Relaxed crystal structures

Ba7Sb3O2 (I4/mmm), relaxed in r2SCAN+rVV10:
{"group": "I4/mmm", "cell": {"a": 5.303, "c": 29.077}, "sites": [["Ba", "2a", 0, 0, 0], ["Ba", "4e", 0, 0, 0.2018], ["Ba", "8g", 0, 0.5, 0.0957], ["Sb", "2b", 0, 0, 0.5], ["Sb", "4e", 0, 0, 0.3214], ["O", "4e", 0, 0, 0.0924]]}

Ba3LaO4 (C2/m), relaxed in r2SCAN+rVV10:
{"group": "C2/m", "cell": {"a": 12.716, "b": 3.79, "c": 6.651, "beta": 100.75}, "sites": [["Ba", "2a", 0, 0, 0], ["Ba", "4i", 0.2518, 0, 0.7506], ["La", "2d", 0, 0.5, 0.5], ["O", "4i", 0.1085, 0, 0.3956], ["O", "4i", 0.3812, 0, 0.1567]]}

Ba7Bi3O2 (I4/mmm), relaxed in r2SCAN+rVV10:
{"group": "I4/mmm", "cell": {"a": 5.335, "c": 29.475}, "sites": [["Ba", "2a", 0, 0, 0], ["Ba", "4e", 0, 0, 0.2012], ["Ba", "8g", 0, 0.5, 0.0952], ["Bi", "2b", 0, 0, 0.5], ["Bi", "4e", 0, 0, 0.3209], ["O", "4e", 0, 0, 0.0913]]}
